Relaxed structures: Fd-3m MgAl2O4(110) on P21/c Ca3WO6(10-1)

1 cell of MgAl2O4(110) on 1 of Ca3WO6(10-1), with [1-10] along [010]; the film is strained by +1.9% and −1.2% in the plane and +0.2% along its normal. The learned potential PET-MAD placed the film on the substrate, for up to three pairs of terminations. DFT then relaxed up to 6 Å on each side of the interface, with the rest of the substrate held and the rest of the film rigid, and the same atoms of each slab alone.

The interface (28 Al, 21 Ca, 14 Mg, 98 O and 7 W atoms), relaxed in r2SCAN+rVV10:
168
Lattice="5.8114 0 0 0 7.9672 0 0 0 53.76" pbc="T T F"
O 2.366 0.065 7.24
O 5.519 5.628 7.432
O 1.772 3.934 7.456
O 5.457 2.253 7.84
Ca 3.141 6.052 7.88
Ca 0.332 7.881 7.91
Ca 3.099 1.993 7.99
W 0.107 4.007 8.232
O 4.139 4.222 9.044
O 4.166 7.488 9.477
O 0.795 4.114 9.927
O 1.391 7.254 9.941
O 2.544 1.683 10.223
Ca 2.905 3.918 10.891
Ca 5.475 5.966 10.866
W 2.931 7.864 10.868
Ca 0.385 1.935 11.171
O 3.231 6.091 11.571
O 4.498 0.533 11.883
O 4.762 3.484 12.139
O 1.89 0.329 12.483
O 1.604 3.344 12.755
O 0.311 5.707 13.033
Ca 3.253 1.875 13.58
W 0 3.916 13.672
Ca 0 7.899 13.672
Ca 2.558 5.956 13.764
O 5.5 2.125 14.311
O 4.208 4.488 14.589
O 3.922 7.502 14.861
O 1.016 4.33 15.242
O 1.302 7.344 15.514
O 2.595 1.74 15.792
Ca 5.464 5.876 16.339
Ca 2.906 3.933 16.431
W 2.906 7.916 16.431
Ca 0.348 1.99 16.523
O 3.217 6.125 17.07
O 4.51 0.521 17.348
O 4.796 3.536 17.62
O 1.89 0.363 18.002
O 1.604 3.378 18.273
O 0.311 5.741 18.551
Ca 3.253 1.909 19.098
W 0 3.95 19.19
Ca 0 7.933 19.19
Ca 2.558 5.99 19.282
O 5.5 2.159 19.829
O 4.208 4.522 20.107
O 3.922 7.536 20.379
O 1.047 4.366 20.745
O 1.34 7.422 21.049
O 2.625 1.803 21.36
Ca 5.411 5.997 21.717
W 2.929 0.026 21.992
Ca 0.354 2.06 22.002
Ca 2.909 3.969 22.056
O 3.205 6.157 22.601
O 4.681 0.387 22.664
O 5.012 4.049 22.962
O 2.048 0.377 23.639
O 1.565 3.311 23.858
Ca 5.726 0.009 24.621
W 5.739 3.798 24.648
O 0.493 5.78 24.76
Ca 2.892 6.254 24.817
O 5.19 2.101 24.855
Ca 3.03 2.016 25.61
O 4.089 4.346 25.64
O 3.805 7.732 26.311
O 0.905 3.944 26.356
O 0.883 7.661 26.538
Al 0.722 5.758 26.601
Mg 3.755 4.756 27.644
O 2.151 5.877 27.712
Al 5.141 7.878 27.733
O 2.377 1.711 27.77
O 5.025 1.721 27.839
Al 2.302 7.816 27.754
Mg 0.778 2.75 27.891
O 5.307 5.908 27.856
O 0.837 7.682 29.045
O 3.707 7.881 28.983
Al 3.716 1.846 29.124
O 3.713 3.75 29.32
Al 0.803 5.844 29.28
O 0.809 3.954 29.382
Mg 0.809 0.86 30.617
O 2.438 1.938 30.608
O 4.992 1.938 30.629
Al 2.27 3.825 30.625
Al 5.162 3.823 30.633
O 2.103 5.728 30.637
Mg 3.717 6.817 30.609
O 5.332 5.73 30.656
O 3.717 3.737 31.893
O 0.81 3.925 31.895
Al 3.716 1.839 32.055
Al 0.811 5.822 32.056
O 0.811 7.72 32.217
O 3.716 7.908 32.215
O 2.434 1.741 33.483
O 5 1.739 33.483
Mg 0.811 2.818 33.484
Mg 3.715 4.842 33.483
O 2.094 5.921 33.484
O 5.337 5.921 33.485
Al 2.264 7.814 33.484
Al 5.169 7.814 33.484
O 0.811 7.72 34.75
O 3.716 7.909 34.753
Al 3.716 1.839 34.913
Al 0.811 5.822 34.912
O 3.717 3.736 35.074
O 0.81 3.924 35.073
Mg 0.809 0.858 36.341
O 2.431 1.937 36.342
O 5 1.937 36.341
Al 2.263 3.83 36.341
Al 5.169 3.831 36.341
O 2.095 5.723 36.341
O 5.339 5.725 36.34
Mg 3.717 6.801 36.341
O 3.717 3.737 37.608
O 0.81 3.925 37.61
Al 3.716 1.839 37.77
Al 0.811 5.822 37.77
O 0.811 7.72 37.931
O 3.716 7.908 37.93
O 2.434 1.741 39.198
O 5 1.739 39.198
Mg 0.811 2.818 39.199
Mg 3.715 4.842 39.198
O 2.094 5.921 39.199
O 5.337 5.921 39.199
Al 2.264 7.814 39.199
Al 5.169 7.814 39.198
O 0.811 7.72 40.465
O 3.716 7.909 40.467
Al 3.716 1.839 40.627
Al 0.811 5.822 40.627
O 3.717 3.736 40.789
O 0.81 3.924 40.787
Mg 0.81 0.944 41.998
O 2.453 1.939 42.046
O 4.98 1.94 42.047
O 2.108 5.718 42.025
O 5.324 5.717 42.026
Al 2.265 3.807 42.058
Al 5.168 3.807 42.058
Mg 3.717 6.83 42.08
O 3.716 3.754 43.338
O 0.811 3.94 43.355
Al 0.81 5.797 43.365
O 0.807 7.677 43.485
Al 3.719 1.888 43.605
O 3.719 7.889 43.767
Al 2.127 7.934 44.745
O 2.342 1.722 44.818
O 5.093 1.724 44.824
O 2.173 6.012 44.83
O 5.258 6.002 44.847
Al 5.307 7.934 44.753
Mg 3.708 4.858 44.877
Mg 0.815 2.876 45.173
Al 0.817 5.856 46.037
O 0.814 7.664 46.091
O 0.848 4.256 46.544

The strained slab of Fd-3m MgAl2O4(110) alone (28 Al, 14 Mg and 56 O atoms), relaxed in r2SCAN+rVV10:
98
Lattice="5.8114 0 0 0 7.9672 0 0 0 33.6" pbc="T T F"
O 1.652 4.309 6.698
O 0.909 7.646 6.933
Al 0.967 5.848 7.048
Mg 0.914 2.889 7.902
Mg 3.483 4.735 7.959
O 5.227 5.89 7.971
O 5.146 1.737 8.135
O 2.387 1.717 8.243
Al 5.324 7.92 8.199
Al 2.149 7.952 8.34
O 2.176 6.094 8.39
O 3.785 7.904 9.248
Al 3.787 1.9 9.407
O 0.745 7.692 9.537
O 3.728 3.773 9.652
O 0.834 3.954 9.676
Al 0.848 5.816 9.697
Mg 3.737 6.83 10.927
Mg 0.819 0.949 11.037
O 2.472 1.936 10.982
O 4.995 1.955 10.958
Al 2.287 3.806 10.969
Al 5.175 3.823 10.953
O 2.123 5.727 11.041
O 5.339 5.72 10.988
O 3.73 3.736 12.239
O 0.824 3.924 12.242
Al 3.73 1.838 12.401
Al 0.824 5.822 12.402
O 0.824 7.719 12.563
O 3.729 7.907 12.562
O 2.447 1.74 13.829
O 5.014 1.739 13.83
Mg 0.825 2.817 13.83
Mg 3.728 4.841 13.83
O 2.107 5.92 13.83
O 5.35 5.92 13.831
Al 2.277 7.814 13.83
Al 5.182 7.813 13.83
O 0.824 7.719 15.097
O 3.729 7.908 15.099
Al 3.729 1.838 15.259
Al 0.824 5.822 15.259
O 3.73 3.736 15.421
O 0.824 3.923 15.419
Mg 0.822 0.858 16.687
O 2.444 1.936 16.688
O 5.013 1.937 16.688
Al 2.276 3.829 16.688
Al 5.183 3.83 16.688
O 2.108 5.722 16.687
O 5.353 5.724 16.687
Mg 3.73 6.801 16.688
O 3.73 3.736 17.954
O 0.824 3.924 17.956
Al 3.73 1.838 18.116
Al 0.824 5.822 18.116
O 0.824 7.719 18.278
O 3.729 7.907 18.276
O 2.447 1.74 19.544
O 5.014 1.739 19.544
Mg 0.825 2.817 19.545
Mg 3.728 4.841 19.544
O 2.107 5.92 19.545
O 5.35 5.92 19.546
Al 2.277 7.814 19.545
Al 5.182 7.813 19.545
O 0.824 7.719 20.811
O 3.729 7.908 20.814
Al 3.729 1.838 20.974
Al 0.824 5.822 20.973
O 3.73 3.736 21.135
O 0.824 3.923 21.134
Mg 0.823 0.943 22.344
O 2.466 1.938 22.392
O 4.993 1.94 22.393
Al 2.278 3.806 22.404
Al 5.182 3.806 22.405
O 2.121 5.718 22.371
O 5.338 5.716 22.373
Mg 3.731 6.83 22.426
O 3.729 3.754 23.685
O 0.824 3.939 23.701
Al 0.823 5.797 23.711
O 0.821 7.677 23.832
Al 3.732 1.887 23.952
O 3.732 7.888 24.113
Al 2.14 7.933 25.091
Al 5.321 7.933 25.099
O 2.355 1.721 25.164
O 5.106 1.723 25.171
Mg 3.721 4.858 25.223
O 2.186 6.011 25.176
O 5.272 6.001 25.193
Mg 0.829 2.876 25.519
Al 0.83 5.855 26.384
O 0.827 7.664 26.438
O 0.861 4.256 26.89

The interface (28 Al, 21 Ca, 14 Mg, 98 O and 7 W atoms), relaxed in r2SCAN+rVV10:
168
Lattice="5.8114 0 0 0 7.9672 0 0 0 53.76" pbc="T T F"
O 4.679 3.481 6.911
O 1.676 3.552 7.518
O 0.28 5.779 7.88
W 0.022 3.929 8.18
Ca 3.292 2.327 8.45
Ca 5.709 7.863 8.521
Ca 2.484 5.66 8.707
O 5.578 2.057 8.91
O 4.195 4.346 9.398
O 3.703 7.559 9.364
O 1.029 4.245 10.006
O 1.217 7.358 10.244
O 2.586 1.754 10.541
Ca 5.485 5.728 11.024
Ca 0.319 2.082 11.114
W 2.876 7.927 11.117
Ca 2.878 3.923 11.229
O 3.211 6.125 11.7
O 4.505 0.484 11.961
O 4.776 3.496 12.359
O 1.89 0.329 12.703
O 1.604 3.344 12.975
O 0.311 5.707 13.253
Ca 3.253 1.875 13.8
W 0 3.916 13.892
Ca 0 7.899 13.892
Ca 2.558 5.956 13.984
O 5.5 2.125 14.531
O 4.208 4.488 14.809
O 3.922 7.502 15.081
O 1.016 4.33 15.462
O 1.302 7.344 15.734
O 2.595 1.74 16.012
Ca 5.464 5.876 16.559
Ca 0.348 1.99 16.743
Ca 2.906 3.933 16.651
W 2.906 7.916 16.651
O 3.217 6.125 17.29
O 4.51 0.521 17.568
O 4.796 3.536 17.84
O 1.89 0.363 18.221
O 1.604 3.378 18.493
O 0.311 5.741 18.771
Ca 3.253 1.909 19.318
W 0 3.95 19.41
Ca 0 7.933 19.41
Ca 2.558 5.99 19.502
O 5.5 2.159 20.049
O 4.208 4.522 20.327
O 3.922 7.536 20.599
O 1.048 4.431 20.925
O 1.234 7.491 21.33
O 2.623 1.729 21.588
Ca 5.449 5.957 22.007
Ca 2.897 3.903 22.094
W 2.942 7.914 22.205
Ca 0.361 1.766 22.254
O 3.158 6.067 22.648
O 4.499 0.434 23.12
O 4.848 3.344 23.187
O 1.483 3.249 23.847
O 2.005 0.241 23.949
O 0.149 5.741 24.195
Ca 3.413 2.025 24.608
W 5.784 3.983 24.735
Ca 2.472 6.004 24.77
O 3.92 4.282 25.325
O 5.513 2.41 25.907
Ca 0.808 0.577 26.102
O 1.174 4.544 26.137
O 2.545 2.246 26.692
Al 2.954 4.055 26.863
O 3.123 6.074 26.988
Mg 0.378 3.223 27.799
O 4.876 7.934 27.985
Mg 3.269 1.105 28.079
O 4.478 4.234 28.102
Al 4.529 6.145 28.216
O 1.682 7.917 28.159
O 1.939 4.269 28.417
Al 1.904 6.13 28.365
O 0.29 6.166 29.257
Al 0.331 0.172 29.411
O 0.356 2.047 29.584
Al 3.296 4.067 29.623
O 3.294 6.016 29.559
O 3.292 2.181 29.706
O 1.623 0.21 30.931
O 4.92 0.217 30.919
Al 1.813 2.097 30.931
Al 4.75 2.097 30.939
Mg 0.383 5.067 30.916
O 2 3.982 31.024
O 4.582 3.984 30.98
Mg 3.277 7.193 31.063
O 0.38 1.993 32.221
O 3.285 2.181 32.223
Al 0.38 0.095 32.383
Al 3.285 4.079 32.383
O 3.286 5.976 32.544
O 0.38 6.164 32.543
Mg 3.286 1.074 33.812
Mg 0.378 3.098 33.811
O 2 4.177 33.812
O 4.569 4.177 33.812
Al 1.832 6.07 33.811
Al 4.739 6.071 33.811
O 1.664 7.963 33.811
O 4.908 7.965 33.811
O 3.286 5.976 35.078
O 0.38 6.165 35.08
Al 0.38 0.095 35.24
Al 3.285 4.079 35.24
O 0.38 1.993 35.402
O 3.285 2.18 35.4
O 1.663 0.194 36.669
O 4.906 0.193 36.669
Al 1.833 2.087 36.669
Al 4.738 2.087 36.669
O 2.003 3.981 36.668
O 4.57 3.979 36.668
Mg 0.381 5.058 36.669
Mg 3.284 7.082 36.668
O 0.38 1.993 37.935
O 3.285 2.181 37.938
Al 0.38 0.095 38.097
Al 3.285 4.079 38.098
O 3.286 5.976 38.259
O 0.38 6.164 38.257
Mg 3.286 1.074 39.526
Mg 0.378 3.098 39.526
O 2 4.177 39.527
O 4.569 4.177 39.526
Al 1.832 6.07 39.526
Al 4.739 6.071 39.526
O 1.664 7.963 39.526
O 4.908 7.965 39.525
O 3.286 5.976 40.793
O 0.38 6.165 40.795
Al 0.38 0.095 40.955
Al 3.285 4.079 40.954
O 0.38 1.993 41.116
O 3.285 2.18 41.115
Mg 3.285 7.167 42.325
O 1.643 0.197 42.374
O 4.927 0.196 42.373
Al 1.832 2.064 42.386
Al 4.739 2.063 42.386
O 1.988 3.974 42.354
O 4.582 3.975 42.352
Mg 0.381 5.087 42.407
O 0.38 2.011 43.666
O 3.286 2.197 43.682
Al 3.285 4.054 43.692
O 3.282 5.934 43.813
Al 0.382 0.144 43.933
O 0.382 6.145 44.095
Al 1.971 6.19 45.08
Al 4.602 6.19 45.072
O 4.817 7.945 45.145
Mg 0.371 3.115 45.205
O 1.922 4.258 45.174
O 4.648 4.268 45.157
O 1.756 7.947 45.152
Mg 3.29 1.133 45.5
Al 3.292 4.112 46.365
O 3.289 5.921 46.419
O 3.323 2.513 46.871
